Relaxed point defects in AgLi3In4S8 (P-4)

Each is one defect in a periodic cell, named by the atoms that it adds and removes. Nearby atoms may have rearranged, and its site needn't be the most stable one. Unless it was free, the lattice is the bulk crystal's, which may come from another functional.

Ag in place of one S atom (Ag5In16Li12S31, charge +1), relaxed in r2SCAN:
64
Lattice="-11.5143 0 0 0 -11.5143 0 -5.7572 -5.7572 11.2533" pbc="T T T"
In -2.955 -2.782 0.02
In -8.554 -2.785 0.057
S -10.091 -4.255 1.342
S -10.055 -10.023 1.41
S -4.298 -10.006 1.446
S -7.271 -7.16 1.425
S -1.563 -7.161 1.422
S -4.279 -4.295 1.45
S -7.15 -1.429 1.511
S -1.506 -1.401 1.451
Li -8.629 -11.463 2.813
Li -2.923 -11.48 2.832
In -11.557 -8.597 2.764
In -5.78 -8.567 2.813
Li -8.675 -5.703 2.795
In -11.538 -2.854 2.806
Li -2.951 -5.745 2.915
In -5.753 -2.952 2.936
S -10.053 -12.931 4.173
S -13.004 -10.027 4.184
S -7.211 -10.035 4.225
S -10.089 -7.163 4.165
S -12.965 -4.304 4.209
S -4.308 -12.935 4.252
S -4.431 -7.168 4.331
S -7.242 -4.389 4.296
Li -8.813 -8.75 5.445
In -11.532 -11.487 5.52
In -5.777 -11.499 5.613
Li -2.915 -8.597 5.612
In -11.525 -5.749 5.604
Li -8.653 -2.879 5.595
Li -2.915 -2.913 5.608
In -5.962 -5.891 5.877
S -12.912 -12.982 6.942
S -7.208 -12.95 6.999
S -10.138 -10.029 6.97
S -12.968 -7.195 6.995
S -10.015 -4.367 6.986
S -4.382 -4.314 7.02
S -4.365 -10.023 7.053
Ag -6.606 -7.831 7.838
In -14.297 -11.533 8.323
In -8.68 -11.497 8.321
In -8.467 -5.814 8.283
Li -11.466 -14.427 8.372
Li -5.739 -14.347 8.393
Li -11.52 -8.576 8.387
In -14.41 -5.734 8.369
Li -4.922 -9.589 9.344
S -7.292 -9.799 9.583
S -7.203 -15.741 9.741
S -15.831 -12.881 9.743
S -12.996 -9.962 9.746
S -10.036 -7.155 9.721
S -13.015 -15.756 9.764
S -10.08 -12.933 9.75
S -15.834 -7.269 9.755
Ag -11.509 -17.22 11.193
In -8.675 -14.381 11.187
In -14.429 -14.33 11.212
Ag -11.561 -11.455 11.206
Ag -5.913 -11.475 11.172
Ag -5.786 -5.743 11.186

Ag in place of one S atom (Ag5In16Li12S31, charge +3), loosely relaxed in r2SCAN:
64
Lattice="-11.5143 0 0 0 -11.5143 0 -5.7572 -5.7572 11.2533" pbc="T T T"
Ag -11.485 -11.497 0.037
In -2.802 -8.509 0.134
In -2.831 -2.947 0.244
S -7.208 -1.328 1.35
S -7.228 -7.204 1.415
S -1.365 -7.06 1.448
S -10.001 -10.038 1.46
S -4.188 -10.035 1.502
S -4.321 -4.366 1.547
S -9.969 -4.254 1.457
S -1.431 -1.435 1.518
In -5.791 -2.746 2.746
Li -8.626 -11.536 2.816
In -11.461 -8.573 2.8
In -5.794 -8.646 2.779
Li -8.608 -5.774 2.787
Li -2.846 -11.517 2.9
Li -2.807 -5.781 2.86
In -11.456 -2.894 2.875
S -7.205 -4.282 4.147
S -4.276 -12.989 4.216
S -7.155 -10.133 4.191
S -12.933 -10.007 4.18
S -4.253 -7.273 4.206
S -10.005 -7.151 4.237
S -12.962 -4.319 4.237
S -9.998 -12.965 4.25
Li -8.924 -9.008 5.222
In -5.338 -5.389 5.172
In -11.562 -11.541 5.503
Li -14.342 -14.373 5.632
In -5.715 -11.554 5.608
Li -14.343 -8.671 5.646
In -11.545 -5.794 5.607
Li -8.577 -2.896 5.649
S -7.131 -13.033 7.001
S -12.937 -12.937 6.969
S -10.049 -10.149 7.004
S -4.291 -10.08 6.974
S -12.931 -7.251 7.015
S -10.12 -4.285 6.999
S -4.31 -4.286 7.027
Li -11.56 -14.315 8.323
Li -5.817 -14.468 8.415
In -8.632 -11.71 8.381
In -14.388 -11.542 8.385
Li -11.629 -8.743 8.365
Ag -8.692 -8.444 8.354
In -14.367 -5.797 8.376
Li -5.409 -8.995 8.711
In -9.301 -5.274 9.016
S -12.987 -15.726 9.679
S -15.838 -13.044 9.714
S -10.065 -13.074 9.818
S -12.997 -10.056 9.788
S -7.281 -10.048 9.778
S -15.834 -7.198 9.775
S -7.279 -15.812 9.888
S -10.193 -7.334 9.96
Ag -11.524 -16.972 11.232
In -14.401 -14.375 11.219
Ag -17.084 -11.457 11.185
Ag -11.497 -11.504 11.197
In -14.367 -8.586 11.224

Ag in place of one S atom (Ag5In16Li12S31, charge -1), loosely relaxed in r2SCAN:
64
Lattice="-11.5143 0 0 0 -11.5143 0 -5.7572 -5.7572 11.2533" pbc="T T T"
In -8.435 -9.046 0.033
In -2.889 -8.548 0.05
Ag -5.764 -5.76 0.001
In -8.613 -2.858 0.008
Ag -10.249 -10.456 1.284
S -7.205 -7.238 1.425
S -10.049 -4.274 1.429
S -4.269 -10.044 1.473
S -1.57 -7.141 1.536
S -4.277 -4.294 1.48
S -7.218 -1.418 1.47
S -1.522 -1.438 1.486
In -11.693 -8.916 2.834
In -5.718 -8.559 2.839
Li -8.682 -5.868 2.796
In -11.491 -2.852 2.84
Li -2.909 -11.473 2.916
Li -2.884 -5.706 2.906
In -5.759 -2.875 2.851
Li -8.442 -11.534 2.999
S -10.1 -12.838 4.21
S -10.153 -7.264 4.162
S -7.248 -4.331 4.19
S -4.317 -12.951 4.256
S -7.149 -10.005 4.283
S -4.297 -7.143 4.295
S -12.955 -4.252 4.252
S -13.272 -10.074 4.487
In -11.482 -5.783 5.546
Li -8.604 -14.321 5.555
In -11.616 -11.434 5.637
Li -8.683 -8.568 5.595
In -5.79 -5.716 5.64
Li -14.383 -14.356 5.666
In -5.714 -11.472 5.668
Li -2.998 -8.57 5.8
S -10.004 -4.285 6.883
S -7.175 -12.951 7.016
S -10.072 -10.036 7.005
S -12.92 -7.193 6.987
S -7.202 -7.19 7.043
S -4.336 -4.27 7.027
S -12.936 -12.958 7.052
S -4.355 -10.071 7.161
Li -11.336 -14.304 8.233
In -8.61 -11.471 8.393
Li -11.501 -8.604 8.382
In -14.279 -5.663 8.358
In -8.674 -5.709 8.379
Li -5.683 -14.307 8.461
In -14.383 -11.559 8.506
Li -5.771 -8.603 8.452
S -12.659 -15.766 9.497
S -15.721 -7.189 9.738
S -7.257 -15.706 9.757
S -10.037 -12.954 9.756
S -12.941 -9.983 9.793
S -7.173 -10.04 9.83
S -10.037 -7.232 9.785
S -15.665 -13.098 9.883
Ag -6.123 -6.109 10.834
Ag -11.543 -17.219 11.217
Ag -17.253 -11.69 11.228
In -8.646 -8.657 11.251

Ag in place of one S atom (Ag5In16Li12S31, charge +2, atomic moments summing to 0.5 μB), loosely relaxed in r2SCAN:
64
Lattice="-11.5143 0 0 0 -11.5143 0 -5.7572 -5.7572 11.2533" pbc="T T T"
Ag -11.523 -11.475 0.02
Ag -5.819 -11.382 0.024
In -2.884 -8.651 0.014
In -8.647 -2.872 0.001
In -2.917 -2.865 0.159
S -7.243 -7.201 1.44
S -1.474 -7.172 1.399
S -7.262 -1.398 1.421
S -4.24 -10.082 1.499
S -10.018 -10.042 1.472
S -10.03 -4.288 1.472
S -4.304 -4.334 1.549
S -1.464 -1.425 1.501
Li -8.643 -11.503 2.843
In -11.522 -8.592 2.784
In -5.786 -8.65 2.778
Li -8.636 -5.775 2.807
Li -2.814 -5.796 2.837
In -5.787 -2.783 2.787
Li -2.863 -11.518 2.905
In -11.509 -2.878 2.865
S -4.301 -12.976 4.249
S -10.036 -12.94 4.23
S -7.177 -10.094 4.222
S -12.954 -10.027 4.213
S -4.262 -7.274 4.227
S -10.069 -7.157 4.201
S -12.99 -4.32 4.237
S -7.21 -4.31 4.194
Li -8.89 -8.884 5.307
In -5.383 -5.446 5.269
Li -14.336 -14.358 5.649
Li -8.631 -14.381 5.625
In -11.542 -11.516 5.554
In -5.741 -11.528 5.631
In -11.524 -5.747 5.618
Li -14.334 -8.66 5.676
S -12.905 -12.951 7.01
S -7.167 -13.011 7.007
S -10.059 -10.105 7.048
S -4.287 -10.08 7
S -12.909 -7.233 7.027
S -10.093 -4.262 6.982
S -4.293 -4.292 7.058
Ag -8.435 -8.335 8.151
Li -11.518 -14.389 8.39
Li -5.762 -14.389 8.419
In -8.664 -11.685 8.412
In -14.357 -11.531 8.403
In -14.345 -5.807 8.42
In -8.666 -5.652 8.411
Li -11.54 -8.65 8.453
Li -5.478 -8.926 8.664
S -12.987 -15.751 9.745
S -7.196 -15.767 9.792
S -15.819 -12.991 9.754
S -10.114 -13.039 9.83
S -12.982 -10.022 9.795
S -7.317 -10.029 9.781
S -15.833 -7.213 9.801
S -10.116 -7.22 9.903
In -14.413 -14.381 11.236
Ag -17.207 -11.491 11.224
Ag -11.521 -11.471 11.251

Ag in place of one In atom (Ag5In15Li12S32, charge -2), relaxed in r2SCAN:
64
Lattice="-11.5143 0 0 0 -11.5143 0 -5.7572 -5.7572 11.2533" pbc="T T T"
Ag -11.451 -11.46 0.028
In -2.877 -8.636 0.011
Ag -5.8 -5.793 0.031
S -10.009 -10.112 1.534
S -4.273 -10.055 1.479
S -7.249 -7.151 1.522
S -1.481 -7.215 1.476
S -10.035 -4.294 1.472
S -4.255 -4.301 1.468
S -7.231 -1.46 1.465
S -1.489 -1.447 1.457
In -11.474 -8.71 2.789
In -5.8 -8.561 2.787
In -11.517 -2.869 2.837
In -5.754 -2.885 2.838
Li -8.658 -11.514 2.863
Li -2.881 -11.51 2.858
Li -8.611 -5.777 2.858
Li -2.872 -5.773 2.863
S -4.296 -12.961 4.243
S -12.994 -10.073 4.244
S -7.189 -10.078 4.222
S -10.079 -7.197 4.227
S -12.971 -4.312 4.239
S -10.072 -12.967 4.263
S -4.279 -7.204 4.25
S -7.198 -4.308 4.256
In -11.54 -11.503 5.624
In -5.744 -11.487 5.622
Li -14.387 -8.638 5.625
Li -8.631 -8.641 5.59
In -11.523 -5.783 5.62
In -5.733 -5.771 5.624
Li -8.628 -2.881 5.627
Li -14.387 -14.396 5.668
S -7.2 -12.959 6.99
S -12.944 -12.949 7.028
S -10.068 -10.059 7.008
S -4.308 -10.036 6.998
S -12.949 -7.24 7.001
S -7.199 -7.22 7.012
S -10.062 -4.316 6.988
S -4.32 -4.33 7.021
Li -11.513 -14.426 8.397
Li -5.735 -14.377 8.397
In -8.623 -11.516 8.405
Li -11.516 -8.642 8.397
Li -5.742 -8.641 8.394
In -8.641 -5.761 8.407
In -14.459 -11.554 8.455
In -14.319 -5.724 8.45
S -12.929 -15.77 9.717
S -15.868 -13.005 9.719
S -7.219 -15.798 9.784
S -10.047 -12.991 9.782
S -12.971 -10.028 9.773
S -7.211 -10.022 9.787
S -15.81 -7.245 9.771
S -10.064 -7.243 9.791
Ag -11.57 -17.206 11.207
Ag -14.398 -14.381 11.244
Ag -17.227 -11.561 11.206
In -14.392 -8.637 11.241
In -8.635 -8.632 11.248

Ag in place of one In atom (Ag5In15Li12S32, charge -1, atomic moments summing to 0.8 μB), relaxed in r2SCAN:
64
Lattice="-11.5143 0 0 0 -11.5143 0 -5.7572 -5.7572 11.2533" pbc="T T T"
Ag -8.648 -8.627 0.043
In -2.875 -8.636 0.011
Ag -11.436 -11.456 0.069
Ag -5.819 -5.802 0.064
S -9.936 -10.117 1.543
S -4.305 -10.043 1.462
S -1.445 -7.226 1.459
S -7.323 -7.15 1.53
S -10.045 -4.292 1.461
S -4.264 -4.316 1.46
S -7.218 -1.464 1.452
S -1.481 -1.436 1.45
Li -2.896 -11.496 2.841
In -11.445 -8.678 2.807
In -5.824 -8.59 2.803
Li -2.852 -5.783 2.844
In -11.515 -2.871 2.841
In -5.753 -2.883 2.841
Li -8.602 -11.555 2.89
Li -8.655 -5.725 2.888
S -4.295 -12.954 4.234
S -12.957 -10.08 4.204
S -7.205 -10.081 4.24
S -10.061 -7.19 4.245
S -4.31 -7.194 4.208
S -12.972 -4.316 4.23
S -10.058 -12.971 4.254
S -7.208 -4.3 4.253
In -11.52 -11.508 5.616
In -5.744 -11.5 5.627
Li -8.631 -8.64 5.618
Li -2.873 -8.638 5.573
In -11.525 -5.77 5.627
In -5.75 -5.767 5.616
Li -14.388 -14.396 5.653
Li -8.63 -14.396 5.651
S -12.94 -12.95 7.008
S -7.183 -12.964 7.019
S -10.072 -10.062 7.015
S -4.304 -10.024 6.977
S -12.958 -7.252 6.982
S -7.195 -7.214 7.018
S -10.083 -4.309 7.019
S -4.325 -4.328 7.004
Li -11.56 -14.423 8.425
Li -5.703 -14.376 8.418
In -14.418 -11.508 8.406
In -8.637 -11.524 8.41
Li -11.513 -8.635 8.394
Li -5.748 -8.648 8.391
In -14.365 -5.77 8.406
In -8.629 -5.751 8.412
S -13.022 -15.8 9.731
S -15.779 -12.982 9.726
S -7.201 -15.794 9.802
S -10.065 -12.994 9.8
S -12.957 -10.026 9.784
S -7.209 -10.037 9.787
S -15.83 -7.249 9.784
S -10.062 -7.234 9.79
Ag -11.58 -17.208 11.174
Ag -17.206 -11.566 11.178
In -14.393 -8.637 11.241
In -8.633 -8.635 11.238

In in place of one S atom (Ag4In17Li12S31, charge +1), relaxed in r2SCAN:
64
Lattice="-11.5143 0 0 0 -11.5143 0 -5.7572 -5.7572 11.2533" pbc="T T T"
Ag -11.5 -11.461 0.008
In -2.934 -8.63 0.014
Ag -5.811 -5.703 0.032
In -8.535 -2.762 0.038
In -8.638 -8.636 0.057
Ag -0.093 -5.794 0.088
S -10.043 -4.223 1.376
S -4.259 -4.249 1.423
S -1.51 -1.401 1.44
S -7.082 -1.339 1.385
S -4.318 -10.011 1.521
S -7.257 -7.184 1.504
S -1.659 -7.134 1.543
S -10.07 -9.997 1.552
Li -8.618 -11.557 2.766
In -11.636 -8.55 2.829
Li -8.678 -5.695 2.809
In -11.564 -2.864 2.798
In -5.744 -2.866 2.83
Li -2.888 -11.466 2.853
In -5.781 -8.569 2.919
Li -3.098 -5.743 3.041
S -4.239 -12.981 4.228
S -10.115 -12.888 4.158
S -7.165 -10.189 4.246
S -10.1 -7.144 4.206
S -12.983 -4.32 4.201
S -7.307 -4.206 4.168
S -13.046 -10.003 4.278
S -4.65 -7.115 4.567
Li -9.179 -9.162 5.002
Li -8.734 -14.328 5.544
In -5.721 -11.677 5.648
In -11.603 -11.529 5.579
In -11.534 -5.708 5.648
Li -14.391 -2.932 5.627
Li -2.982 -8.56 5.705
In -6.181 -5.555 5.964
S -7.212 -13.059 7.036
S -12.927 -13.022 7.018
S -10.095 -10.115 6.991
S -12.967 -7.177 7.031
S -10.111 -4.216 6.983
S -4.347 -10.159 7.105
In -6.987 -8.665 7.099
S -4.343 -4.232 7.064
In -8.278 -5.553 8.076
Li -11.537 -14.465 8.449
In -8.722 -11.658 8.393
Li -11.44 -8.53 8.38
In -14.435 -5.73 8.4
Li -5.682 -14.324 8.506
In -14.261 -11.578 8.461
Li -5.056 -9.481 9.335
S -9.775 -7.105 9.511
S -13.01 -15.809 9.836
S -7.158 -15.667 9.848
S -10.163 -13.013 9.823
S -7.311 -10.105 9.775
S -12.932 -9.946 9.765
S -15.841 -7.248 9.798
S -15.784 -12.916 9.875
Ag -11.273 -5.75 11.036
In -8.668 -8.531 11.2

In in place of one S atom (Ag4In17Li12S31, charge +3), loosely relaxed in r2SCAN:
64
Lattice="-11.5143 0 0 0 -11.5143 0 -5.7572 -5.7572 11.2533" pbc="T T T"
In -2.915 -8.51 0.06
In -8.515 -2.763 0.084
In -2.872 -2.848 0.066
S -10.096 -4.241 1.285
S -10.067 -10.024 1.412
S -4.3 -10.035 1.418
S -7.267 -7.159 1.403
S -4.305 -4.297 1.44
S -1.544 -7.126 1.53
S -1.503 -1.392 1.459
S -7.139 -1.325 1.458
Li -8.685 -5.703 2.735
Li -2.906 -11.463 2.843
Li -8.645 -11.448 2.824
In -11.528 -8.606 2.815
In -5.82 -8.618 2.759
In -11.525 -2.854 2.801
Li -2.942 -5.699 2.889
In -5.735 -2.845 2.857
S -10.013 -12.968 4.161
S -4.306 -12.899 4.246
S -12.971 -10.055 4.198
S -7.225 -10.013 4.245
S -4.305 -7.265 4.212
S -10.077 -7.111 4.171
S -7.216 -4.356 4.214
S -13.001 -4.269 4.192
Li -8.905 -8.774 5.389
In -11.49 -11.526 5.505
In -5.64 -5.712 5.513
In -5.806 -11.504 5.604
Li -2.878 -8.673 5.626
In -11.594 -5.751 5.561
Li -8.61 -2.867 5.603
Li -2.922 -2.873 5.593
S -12.944 -12.972 6.904
S -7.206 -12.963 7.004
S -10.12 -10.06 6.967
S -12.993 -7.202 6.975
S -4.384 -4.292 7.048
S -10.16 -4.244 6.952
S -4.407 -10.02 7.1
In -6.182 -7.981 7.78
In -14.295 -11.583 8.332
In -8.668 -11.508 8.328
Li -11.607 -8.681 8.279
Li -5.828 -14.369 8.402
Li -11.57 -14.307 8.372
In -14.375 -5.728 8.366
In -9.2 -5.345 8.841
S -7.207 -9.857 9.627
Li -16.264 -9.834 9.638
S -15.841 -12.937 9.723
S -13.046 -9.968 9.736
S -10.091 -7.392 9.693
S -15.859 -7.262 9.727
S -12.995 -15.754 9.753
S -7.295 -15.758 9.833
S -10.067 -12.934 9.769
Ag -11.4 -5.713 11.065
In -14.426 -14.35 11.225
Ag -5.886 -11.628 11.224
Ag -11.572 -11.443 11.172
Ag -5.774 -5.752 11.215

In in place of one S atom (Ag4In17Li12S31, charge -1), loosely relaxed in r2SCAN:
64
Lattice="-11.5143 0 0 0 -11.5143 0 -5.7572 -5.7572 11.2533" pbc="T T T"
In -2.878 -8.542 0.041
Ag -0.027 -5.808 0.003
In -2.916 -2.932 0.011
In -8.621 -2.803 0.042
S -4.292 -10.023 1.447
S -7.296 -7.205 1.394
In -9.932 -10.888 1.453
S -1.552 -7.125 1.513
S -4.236 -4.41 1.465
S -10.055 -4.232 1.452
S -7.111 -1.47 1.49
S -1.576 -1.469 1.524
In -11.446 -8.786 2.661
In -5.82 -8.577 2.765
Li -8.646 -5.768 2.816
In -5.65 -2.94 2.839
Li -2.909 -11.416 2.911
Li -2.863 -5.757 2.949
In -11.506 -2.842 2.886
Li -8.286 -12.066 3.337
S -4.28 -12.933 4.248
S -7.236 -10.08 4.195
S -10.063 -7.178 4.18
S -4.373 -7.179 4.234
S -7.217 -4.293 4.214
S -13.091 -9.994 4.312
S -12.968 -4.28 4.281
S -10.133 -13.039 4.465
In -11.607 -11.389 5.627
In -5.711 -11.445 5.616
Li -8.665 -8.58 5.58
Li -2.915 -8.554 5.637
In -11.46 -5.776 5.575
In -5.793 -5.737 5.633
Li -14.373 -14.336 5.68
Li -8.583 -2.931 5.716
S -12.963 -12.878 7.048
S -7.176 -12.906 6.986
S -10.079 -9.992 7.01
S -4.337 -9.969 7.012
S -12.928 -7.189 6.985
S -7.212 -7.193 7.046
S -10.035 -4.323 7.016
S -4.346 -4.274 7.004
Li -11.424 -14.298 8.274
In -14.286 -5.648 8.347
Li -5.729 -14.318 8.404
In -14.406 -11.424 8.427
In -8.623 -11.45 8.375
Li -11.507 -8.577 8.404
Li -5.762 -8.606 8.382
In -8.649 -5.745 8.455
S -12.835 -15.66 9.584
S -10.023 -12.963 9.733
S -15.821 -12.903 9.727
S -15.722 -7.225 9.678
S -7.199 -15.742 9.821
S -7.191 -9.987 9.781
S -12.959 -9.944 9.805
S -10.071 -7.224 9.844
Ag -6.091 -6.202 10.893
Ag -11.605 -17.142 11.174
In -14.546 -14.548 11.21
Ag -11.563 -11.563 11.192

In in place of one S atom (Ag4In17Li12S31, charge +2, atomic moments summing to 0.6 μB), loosely relaxed in r2SCAN:
64
Lattice="-11.5143 0 0 0 -11.5143 0 -5.7572 -5.7572 11.2533" pbc="T T T"
Ag -0.079 -5.921 0.005
In -8.499 -2.719 0.042
In -2.9 -8.514 0.08
In -2.865 -2.877 0.086
S -10.074 -4.207 1.253
S -10.068 -10.038 1.413
S -4.298 -10.041 1.419
S -7.259 -7.184 1.418
S -7.125 -1.278 1.415
S -4.322 -4.28 1.456
S -1.497 -1.385 1.451
S -1.538 -7.139 1.567
Li -8.673 -5.672 2.716
Li -2.895 -11.453 2.842
Li -8.618 -11.436 2.817
In -11.514 -8.617 2.832
In -5.765 -8.587 2.807
In -11.496 -2.839 2.78
Li -2.968 -5.683 2.914
In -5.756 -2.81 2.855
S -7.275 -4.256 4.127
S -10.013 -12.936 4.156
S -4.296 -12.878 4.237
S -12.97 -10.047 4.222
S -4.334 -7.187 4.228
S -10.051 -7.118 4.172
S -12.961 -4.259 4.169
S -7.203 -10.013 4.254
Li -8.855 -8.759 5.423
In -11.492 -11.522 5.526
In -11.58 -5.755 5.55
In -5.787 -11.502 5.625
Li -2.917 -8.622 5.604
In -5.944 -5.798 5.606
Li -8.602 -2.851 5.574
Li -2.927 -2.891 5.567
S -12.939 -12.987 6.907
S -4.393 -4.285 6.946
S -10.149 -4.234 6.938
S -7.202 -12.972 7.012
S -10.1 -10.074 6.985
S -12.975 -7.193 6.973
S -4.397 -10.026 7.12
In -6.352 -7.997 7.827
In -14.301 -11.582 8.331
Li -11.601 -8.681 8.287
In -14.425 -5.688 8.289
Li -5.769 -14.402 8.364
Li -11.579 -14.331 8.363
In -8.676 -11.549 8.365
In -9.166 -5.341 8.818
Li -16.322 -9.795 9.639
S -13 -15.776 9.728
S -15.814 -12.969 9.732
S -13.027 -9.979 9.738
S -10.038 -7.399 9.672
S -15.842 -7.257 9.696
S -7.278 -15.741 9.831
S -10.093 -12.984 9.782
S -7.246 -10.031 9.781
Ag -11.361 -5.713 11.022
In -14.397 -14.374 11.23
Ag -11.569 -11.454 11.196
Ag -5.755 -5.768 11.186

In in place of one Li atom (Ag4In17Li11S32, charge +2), loosely relaxed in r2SCAN:
64
Lattice="-11.5143 0 0 0 -11.5143 0 -5.7572 -5.7572 11.2533" pbc="T T T"
Ag -5.762 -5.736 0.004
In -8.641 -2.881 0
In -2.879 -2.879 0.038
Ag -11.502 -0.01 0.008
S -1.479 -7.197 1.447
S -9.993 -10.071 1.465
S -4.28 -10.072 1.455
S -7.276 -7.194 1.454
S -10.03 -4.314 1.466
S -4.265 -4.318 1.487
S -7.244 -1.444 1.455
S -1.491 -1.433 1.48
In -11.564 -8.706 2.746
In -5.715 -8.562 2.747
Li -8.663 -11.568 2.822
Li -8.611 -5.722 2.822
In -11.514 -2.88 2.817
In -5.766 -2.876 2.816
Li -2.89 -11.512 2.861
Li -2.868 -5.771 2.859
S -10.051 -12.958 4.229
S -4.31 -12.952 4.223
S -12.978 -10.059 4.236
S -7.198 -10.079 4.217
S -10.081 -7.192 4.22
S -4.297 -7.216 4.24
S -12.97 -4.322 4.22
S -7.226 -4.32 4.222
In -11.57 -11.575 5.558
Li -14.391 -8.639 5.643
In -8.637 -8.636 5.622
In -5.707 -5.699 5.557
Li -14.392 -2.882 5.635
Li -8.633 -2.883 5.614
In -5.701 -11.571 5.684
In -11.581 -5.7 5.688
S -12.943 -12.964 7.031
S -7.208 -12.982 7.013
S -10.077 -10.078 7.027
S -4.319 -10.054 7.02
S -12.952 -7.225 7.026
S -7.194 -7.201 7.032
S -10.061 -4.296 7.01
S -4.328 -4.315 7.028
Li -11.504 -14.386 8.399
Li -5.764 -14.412 8.397
In -14.392 -11.513 8.428
Li -5.715 -8.673 8.433
Li -11.561 -8.615 8.437
In -14.4 -5.768 8.431
In -8.563 -11.564 8.494
In -8.71 -5.714 8.496
S -12.959 -15.781 9.763
S -7.203 -15.798 9.797
S -15.834 -13.01 9.764
S -10.07 -12.992 9.798
S -12.966 -10.028 9.788
S -7.204 -9.998 9.79
S -10.073 -7.277 9.792
S -15.83 -7.249 9.787
In -14.394 -14.394 11.212
Ag -5.741 -11.504 11.22
Ag -11.528 -5.76 11.221
In -8.636 -14.396 11.25

In in place of one Li atom (Ag4In17Li11S32, charge +1, atomic moments summing to 0.7 μB), relaxed in r2SCAN:
64
Lattice="-11.5143 0 0 0 -11.5143 0 -5.7572 -5.7572 11.2533" pbc="T T T"
In -2.868 -8.639 0.002
In -2.879 -2.88 0.013
Ag -11.508 -0.009 0.003
S -4.253 -10.082 1.447
S -10.014 -10.064 1.471
S -7.26 -7.199 1.464
S -1.497 -7.182 1.454
S -10.032 -4.304 1.46
S -4.267 -4.314 1.471
S -7.239 -1.447 1.45
S -1.491 -1.442 1.467
Li -8.68 -11.583 2.803
In -11.569 -8.673 2.771
In -5.701 -8.594 2.759
Li -8.602 -5.702 2.811
In -11.52 -2.884 2.82
In -5.757 -2.87 2.816
Li -2.882 -11.519 2.853
Li -2.879 -5.759 2.857
S -7.124 -10.169 4.124
S -10.066 -12.962 4.231
S -4.277 -12.975 4.218
S -12.982 -10.072 4.234
S -4.294 -7.201 4.237
S -10.138 -7.121 4.165
S -12.993 -4.307 4.215
S -7.21 -4.308 4.224
In -11.593 -11.594 5.591
In -8.627 -8.663 5.65
Li -14.393 -8.639 5.635
In -5.691 -5.681 5.588
Li -8.636 -2.882 5.617
Li -2.877 -2.885 5.619
In -5.699 -11.578 5.65
In -11.581 -5.698 5.664
S -12.983 -13.012 7.034
S -7.203 -12.981 7.014
S -4.318 -10.066 7.014
S -12.962 -7.21 7.023
S -10.075 -4.29 7.015
S -4.293 -4.269 7.031
S -10.196 -10.163 7.115
S -7.104 -7.111 7.102
Li -11.518 -14.394 8.403
Li -5.756 -14.399 8.395
In -14.395 -11.524 8.421
Li -5.701 -8.676 8.444
In -14.399 -5.751 8.426
In -8.605 -11.573 8.478
Li -11.582 -8.597 8.452
In -8.672 -5.698 8.479
S -12.961 -15.781 9.783
S -7.185 -15.773 9.8
S -15.834 -13.009 9.78
S -10.079 -13.021 9.808
S -12.973 -10.038 9.785
S -7.21 -10.018 9.78
S -10.063 -7.259 9.779
S -15.817 -7.241 9.791
In -14.394 -14.392 11.236
Ag -5.746 -11.51 11.23
In -14.39 -8.64 11.249
Ag -11.516 -5.757 11.224
Ag -11.518 -11.502 11.252

In in place of one Ag atom (Ag3In17Li12S32, charge +2), relaxed in r2SCAN:
64
Lattice="-11.5143 0 0 0 -11.5143 0 -5.7572 -5.7572 11.2533" pbc="T T T"
Ag -5.756 -11.507 0.021
In -2.931 -8.576 0.073
In -8.586 -2.93 0.076
S -10.072 -10.061 1.426
S -1.439 -1.453 1.424
S -4.266 -10.071 1.482
S -7.251 -7.226 1.465
S -1.463 -7.179 1.461
S -10.047 -4.33 1.467
S -4.261 -4.285 1.469
S -7.242 -1.436 1.479
Li -8.609 -11.531 2.879
Li -2.899 -11.513 2.87
In -11.592 -8.602 2.91
In -5.759 -8.642 2.859
Li -8.637 -5.779 2.853
Li -2.875 -5.743 2.853
In -11.437 -2.911 2.915
In -5.755 -2.869 2.861
S -10.041 -12.921 4.248
S -4.292 -12.949 4.235
S -12.989 -10.109 4.239
S -7.223 -10.079 4.229
S -10.062 -7.217 4.236
S -4.293 -7.189 4.215
S -12.97 -4.299 4.234
S -7.224 -4.324 4.21
Li -14.394 -14.372 5.641
In -5.758 -11.513 5.62
Li -8.628 -8.66 5.639
Li -2.898 -8.642 5.617
In -11.516 -5.758 5.622
In -5.759 -5.756 5.582
Li -8.61 -2.878 5.62
In -11.516 -11.512 5.658
S -12.941 -12.978 7.038
S -7.187 -12.977 7.018
S -10.088 -10.047 7.035
S -4.327 -10.049 7.016
S -12.968 -7.213 7.016
S -7.156 -7.23 7.008
S -10.061 -4.304 7.012
S -4.358 -4.285 7.005
In -8.666 -5.832 8.331
In -14.364 -5.683 8.33
Li -11.498 -14.402 8.403
Li -5.744 -14.366 8.381
In -14.401 -11.511 8.384
In -8.631 -11.515 8.382
Li -5.765 -8.664 8.383
Li -11.527 -8.633 8.407
S -12.948 -15.808 9.785
S -7.216 -15.825 9.825
S -15.829 -13 9.769
S -10.044 -13.009 9.78
S -12.989 -10.016 9.784
S -7.204 -10.026 9.769
S -15.817 -7.198 9.828
S -10.083 -7.217 9.787
In -5.759 -17.267 11.247
In -14.338 -14.34 11.177
Ag -11.514 -11.512 11.234
Ag -5.757 -11.508 11.204
In -8.692 -8.684 11.178
